Relaxed crystal structures

Ti3Te7 (R-3m), relaxed in r2SCAN+rVV10:
{"group": "R-3m", "cell": {"a": 3.797, "c": 67.234}, "sites": [["Ti", "3a", 0, 0, 0], ["Ti", "6c", 0, 0, 0.0976], ["Te", "3b", 0, 0, 0.5], ["Te", "6c", 0, 0, 0.2605], ["Te", "6c", 0, 0, 0.3585], ["Te", "6c", 0, 0, 0.4561]]}

Ti3Te7 (P21/m), relaxed in r2SCAN+rVV10:
{"group": "P2_1/m", "cell": {"a": 17.637, "b": 3.78, "c": 9.785, "beta": 120.98}, "sites": [["Ti", "2e", 0.9259, 0.75, 0.0564], ["Ti", "2e", 0.7796, 0.25, 0.166], ["Ti", "2e", 0.586, 0.75, 0.2591], ["Te", "2e", 0.5945, 0.25, 0.0524], ["Te", "2e", 0.7862, 0.75, 0.375], ["Te", "2e", 0.7451, 0.75, 0.9345], ["Te", "2e", 0.9578, 0.25, 0.2892], ["Te", "2e", 0.8945, 0.25, 0.8256], ["Te", "2e", 0.485, 0.25, 0.3146], ["Te", "2e", 0.6634, 0.25, 0.5127]]}

Ti3Te7 (P21/m), relaxed in r2SCAN+rVV10:
{"group": "P2_1/m", "cell": {"a": 13.236, "b": 3.806, "c": 34.825, "beta": 91.99}, "sites": [["Ti", "2e", 0.2521, 0.25, 0.0243], ["Te", "2e", 0.2463, 0.75, 0.9609], ["Te", "2e", 0.1544, 0.75, 0.071], ["Te", "2e", 0.3588, 0.75, 0.0704], ["Te", "2e", 0.0663, 0.25, 0.9818], ["Te", "2e", 0.4304, 0.25, 0.9818], ["Te", "2e", 0.2612, 0.25, 0.167], ["Te", "2e", 0.7596, 0.25, 0.1665], ["Te", "2e", 0.5119, 0.75, 0.1674], ["Te", "2e", 0.0084, 0.75, 0.1664], ["Ti", "2e", 0.0973, 0.25, 0.2151], ["Ti", "2e", 0.5989, 0.25, 0.2161], ["Ti", "2e", 0.3485, 0.75, 0.2158], ["Ti", "2e", 0.8471, 0.75, 0.2156], ["Te", "2e", 0.9359, 0.25, 0.2635], ["Te", "2e", 0.4362, 0.25, 0.264], ["Te", "2e", 0.1852, 0.75, 0.2634], ["Te", "2e", 0.6867, 0.75, 0.2643], ["Te", "2e", 0.2781, 0.25, 0.3567], ["Te", "2e", 0.7783, 0.25, 0.3568], ["Te", "2e", 0.5283, 0.75, 0.3567], ["Te", "2e", 0.0282, 0.75, 0.3567], ["Ti", "2e", 0.116, 0.25, 0.4052], ["Ti", "2e", 0.6162, 0.25, 0.4052], ["Ti", "2e", 0.366, 0.75, 0.4051], ["Ti", "2e", 0.8662, 0.75, 0.4052], ["Te", "2e", 0.954, 0.25, 0.4536], ["Te", "2e", 0.4539, 0.25, 0.4535], ["Te", "2e", 0.204, 0.75, 0.4535], ["Te", "2e", 0.704, 0.75, 0.4536]]}

TiTe5 (Cmcm), no spin, relaxed in r2SCAN+rVV10:
{"group": "Cmcm", "cell": {"a": 3.903, "b": 14.425, "c": 13.623}, "sites": [["Ti", "4c", 0, 0.3136, 0.25], ["Te", "4c", 0, 0.6661, 0.25], ["Te", "8f", 0, 0.9246, 0.1504], ["Te", "8f", 0, 0.2099, 0.4318]]}

Ti3Te7 (C2/m), relaxed in r2SCAN+rVV10:
{"group": "C2/m", "cell": {"a": 15.028, "b": 3.786, "c": 41.917, "beta": 108.61}, "sites": [["Ti", "4i", 0.2347, 0, 0.0367], ["Ti", "4i", 0.7039, 0, 0.1101], ["Ti", "4i", 0.1729, 0, 0.1835], ["Ti", "4i", 0.6408, 0, 0.2563], ["Ti", "4i", 0.1073, 0, 0.3305], ["Ti", "4i", 0.5595, 0, 0.4167], ["Te", "4i", 0.8637, 0, 0.0313], ["Te", "4i", 0.3329, 0, 0.1049], ["Te", "4i", 0.8019, 0, 0.1786], ["Te", "4i", 0.2704, 0, 0.2522], ["Te", "4i", 0.7359, 0, 0.3255], ["Te", "4i", 0.1842, 0, 0.4033], ["Te", "4i", 0.6056, 0, 0.0423], ["Te", "4i", 0.0748, 0, 0.1158], ["Te", "4i", 0.5431, 0, 0.1892], ["Te", "4i", 1.0121, 0, 0.2634], ["Te", "4i", 0.4878, 0, 0.341], ["Te", "4i", 0.9095, 0, 0.3994], ["Te", "4i", 0.0302, 0, 0.4627], ["Te", "4i", 0.7492, 0, 0.4734]]}

Ti3Te7 (C2/m), relaxed in r2SCAN+rVV10:
{"group": "C2/m", "cell": {"a": 14.685, "b": 3.809, "c": 81.826, "beta": 89.03}, "sites": [["Ti", "4i", 0.199, 0, 0.0179], ["Ti", "4i", 0.5969, 0, 0.0538], ["Ti", "4i", -0.0052, 0, 0.0897], ["Ti", "4i", 0.3926, 0, 0.1256], ["Ti", "4i", 0.7905, 0, 0.1615], ["Ti", "4i", 0.1887, 0, 0.1974], ["Ti", "4i", 0.5875, 0, 0.2333], ["Ti", "4i", -0.0128, 0, 0.2691], ["Ti", "4i", 0.3871, 0, 0.305], ["Ti", "4i", 0.7835, 0, 0.3404], ["Ti", "4i", 0.1745, 0, 0.3737], ["Ti", "4i", 0.663, 0, 0.4595], ["Te", "4i", 0.8352, 0, 0.0152], ["Te", "4i", 0.2331, 0, 0.0511], ["Te", "4i", 0.631, 0, 0.0869], ["Te", "4i", 0.0289, 0, 0.1228], ["Te", "4i", 0.4269, 0, 0.1587], ["Te", "4i", 0.8253, 0, 0.1945], ["Te", "4i", 0.2241, 0, 0.2304], ["Te", "4i", 0.6236, 0, 0.2662], ["Te", "4i", 0.0227, 0, 0.3021], ["Te", "4i", 0.419, 0, 0.3386], ["Te", "4i", 0.8087, 0, 0.3746], ["Te", "4i", 0.5627, 0, 0.0207], ["Te", "4i", 0.9606, 0, 0.0566], ["Te", "4i", 0.3585, 0, 0.0925], ["Te", "4i", 0.7565, 0, 0.1284], ["Te", "4i", 0.1545, 0, 0.1642], ["Te", "4i", 0.5528, 0, 0.2001], ["Te", "4i", 0.9515, 0, 0.236], ["Te", "4i", 0.351, 0, 0.272], ["Te", "4i", 0.7504, 0, 0.3075], ["Te", "4i", 0.1436, 0, 0.3419], ["Te", "4i", 0.5418, 0, 0.3804], ["Te", "4i", 0.14, 0, 0.4078], ["Te", "4i", 0.7457, 0, 0.4266], ["Te", "4i", 0.3078, 0, 0.4563], ["Te", "4i", 0.0429, 0, 0.4457], ["Te", "4i", 0.0633, 0, 0.4786], ["Te", "4i", 0.782, 0, 0.4876]]}

Ti3Te7 (P21/m), relaxed in r2SCAN+rVV10:
{"group": "P2_1/m", "cell": {"a": 23.099, "b": 3.795, "c": 6.769, "beta": 101.88}, "sites": [["Ti", "2e", 0.0714, 0.25, 0.0497], ["Ti", "2e", 0.215, 0.75, 0.1431], ["Ti", "2e", 0.3545, 0.25, 0.2031], ["Te", "2e", 0.0245, 0.75, 0.2701], ["Te", "2e", 0.1701, 0.25, 0.3644], ["Te", "2e", 0.3205, 0.75, 0.4501], ["Te", "2e", 0.1188, 0.75, 0.828], ["Te", "2e", 0.2586, 0.25, 0.9056], ["Te", "2e", 0.403, 0.75, 0.9912], ["Te", "2e", 0.4803, 0.25, 0.3394]]}

Ti3Te7 (P21/m), relaxed in r2SCAN+rVV10:
{"group": "P2_1/m", "cell": {"a": 6.499, "b": 3.807, "c": 90.034, "beta": 91.14}, "sites": [["Te", "2e", 0.2554, 0.25, 0.0132], ["Te", "2e", 0.7569, 0.25, 0.0134], ["Te", "2e", 0.2652, 0.75, 0.0403], ["Te", "2e", 0.7733, 0.75, 0.0405], ["Te", "2e", -0.0023, 0.25, 0.0773], ["Te", "2e", 0.4977, 0.75, 0.0776], ["Ti", "2e", 0.6694, 0.25, 0.0964], ["Ti", "2e", 0.1672, 0.75, 0.0964], ["Te", "2e", 0.3384, 0.25, 0.1152], ["Te", "2e", 0.8385, 0.75, 0.1152], ["Te", "2e", 0.0112, 0.25, 0.1509], ["Te", "2e", 0.5111, 0.75, 0.1509], ["Ti", "2e", 0.6818, 0.25, 0.1698], ["Ti", "2e", 0.1819, 0.75, 0.1698], ["Te", "2e", 0.3523, 0.25, 0.1886], ["Te", "2e", 0.8523, 0.75, 0.1886], ["Te", "2e", 0.0262, 0.25, 0.2243], ["Te", "2e", 0.5262, 0.75, 0.2243], ["Ti", "2e", 0.6967, 0.25, 0.2432], ["Ti", "2e", 0.1967, 0.75, 0.2432], ["Te", "2e", 0.3673, 0.25, 0.262], ["Te", "2e", 0.8673, 0.75, 0.262], ["Te", "2e", 0.0415, 0.25, 0.2978], ["Te", "2e", 0.5415, 0.75, 0.2978], ["Ti", "2e", 0.712, 0.25, 0.3166], ["Ti", "2e", 0.212, 0.75, 0.3166], ["Te", "2e", 0.3826, 0.25, 0.3355], ["Te", "2e", 0.8826, 0.75, 0.3355], ["Te", "2e", 0.0567, 0.25, 0.3711], ["Te", "2e", 0.5567, 0.75, 0.3711], ["Ti", "2e", 0.7272, 0.25, 0.39], ["Ti", "2e", 0.2272, 0.75, 0.39], ["Te", "2e", 0.3978, 0.25, 0.4088], ["Te", "2e", 0.8978, 0.75, 0.4088], ["Te", "2e", 0.0719, 0.25, 0.4445], ["Te", "2e", 0.5719, 0.75, 0.4445], ["Ti", "2e", 0.7424, 0.25, 0.4633], ["Ti", "2e", 0.2424, 0.75, 0.4633], ["Te", "2e", 0.413, 0.25, 0.4822], ["Te", "2e", 0.913, 0.75, 0.4822]]}

Ti3Te7 (P-3), relaxed in r2SCAN+rVV10:
{"group": "P-3", "cell": {"a": 10.039, "c": 6.403}, "sites": [["Ti", "6g", 0.2824, 0.8553, -0.0006], ["Te", "6g", 0.1905, 0.2377, 0.2486], ["Te", "6g", 0.4743, 0.0932, 0.2648], ["Te", "2d", "1/3", "2/3", 0.2633]]}

Ti3Te7 (C2/m), relaxed in r2SCAN+rVV10:
{"group": "C2/m", "cell": {"a": 14.844, "b": 3.764, "c": 40.443, "beta": 98.5}, "sites": [["Ti", "4i", 0.0072, 0, 0.2557], ["Ti", "4i", 0.1366, 0, 0.5824], ["Ti", "4i", 0.1474, 0, 0.1097], ["Ti", "4i", 0.2841, 0, 0.9634], ["Ti", "4i", 0.4218, 0, 0.817], ["Ti", "4i", 0.4358, 0, 0.3285], ["Te", "4i", 0.027, 0, 0.4686], ["Te", "4i", 0.0556, 0, 0.8116], ["Te", "4i", 0.0699, 0, 0.3241], ["Te", "4i", 0.0824, 0, 0.0422], ["Te", "4i", 0.1897, 0, 0.6597], ["Te", "4i", 0.2187, 0, 0.4035], ["Te", "4i", 0.2113, 0, 0.1778], ["Te", "4i", 0.2194, 0, 0.8956], ["Te", "4i", 0.3171, 0, 0.4655], ["Te", "4i", 0.3492, 0, 0.0311], ["Te", "4i", 0.3591, 0, 0.7487], ["Te", "4i", 0.373, 0, 0.2615], ["Te", "4i", 0.4871, 0, 0.3977], ["Te", "4i", 0.4861, 0, 0.8846]]}
